Relaxed structures: AlAs/GaAs0.875Sb0.125 on GaAs(001)

Each layer is strained to the substrate's lattice, and an alloy is one quasirandom cell.

A superlattice of the two layers (Al24As45Ga24Sb3), relaxed in r2SCAN:
96
Lattice="7.9917 0 0 0 7.9917 0 0 0 34.3179" pbc="T T T"
Al 3.969 0.001 0.72
Al 0.001 4.008 0.705
Al 3.993 3.998 0.685
Al 0.025 7.978 0.741
As 2.003 4.001 2.122
As 5.988 4 2.114
As 5.987 7.987 2.12
As 2.003 7.987 2.168
Al 5.992 1.999 3.537
Al 5.988 5.993 3.545
Al 1.999 2.009 3.555
Al 2.002 5.984 3.564
As 4 2.001 4.967
As 7.987 2.001 4.964
As 4 5.991 4.977
As 7.987 5.991 4.967
Al 3.996 0.002 6.388
Al 7.991 0.001 6.383
Al 3.998 3.994 6.391
Al 7.989 3.995 6.387
As 1.996 0.001 7.806
As 5.995 0.001 7.806
As 1.996 3.995 7.805
As 5.995 3.995 7.806
Al 1.997 1.999 9.227
Al 5.994 2.001 9.223
Al 1.997 5.993 9.226
Al 5.993 5.991 9.222
As 3.999 2.003 10.642
As 7.988 2.003 10.644
As 3.999 5.989 10.643
As 7.988 5.989 10.642
Al 4.006 0.001 12.052
Al 7.98 -0.001 12.052
Al 3.997 3.996 12.071
Al 7.991 3.996 12.071
As 1.997 0.001 13.442
As 5.993 0.001 13.49
As 1.997 3.996 13.492
As 5.994 3.996 13.498
Al 1.996 1.972 14.882
Al 5.994 1.996 14.919
Al 1.997 6.021 14.879
Al 5.994 5.997 14.916
As 0.019 1.975 16.317
As 3.976 1.974 16.312
As 0.019 6.02 16.312
As 3.976 6.019 16.307
Ga 0.086 3.999 17.691
Ga 3.903 4 17.683
Ga 0.005 7.991 17.784
Ga 3.992 7.988 17.777
As 1.999 4.001 19.194
Sb 5.987 4.004 19.192
As 2.003 7.987 19.206
As 5.99 7.99 19.208
Ga 2.008 1.997 20.617
Ga 2 5.996 20.637
Ga 5.983 1.92 20.696
Ga 5.993 6.081 20.714
As 0.017 1.983 22.046
As 3.98 1.985 22.091
As 0.017 6.008 22.092
As 3.98 6.008 22.098
Ga 0.017 0.025 23.49
Ga 3.984 0.002 23.524
Ga 0.002 3.97 23.468
Ga 3.997 3.995 23.507
As 1.982 0.022 24.913
As 6.014 0.018 24.914
As 1.981 3.975 24.913
As 6.015 3.975 24.913
Ga 1.921 6.008 26.275
Ga 6.086 5.992 26.299
Ga 1.995 1.983 26.362
Ga 5.998 1.997 26.378
As 0.014 1.981 27.795
As 3.981 1.97 27.799
As 0.023 6.013 27.788
Sb 3.988 6.001 27.804
Ga 0.077 3.996 29.175
Ga 0.004 0.004 29.26
Ga 3.998 0.081 29.348
Ga 3.897 3.891 29.27
As 1.979 0.018 30.726
As 6.017 0.026 30.736
As 1.964 3.975 30.725
Sb 6.008 3.981 30.73
Ga 1.996 5.997 32.134
Ga 1.968 1.993 32.171
Ga 5.992 6.086 32.217
Ga 6.022 1.916 32.262
As 3.973 1.982 33.606
As 0.02 6.012 33.605
As 3.973 6.013 33.6
As 0.024 1.979 33.66
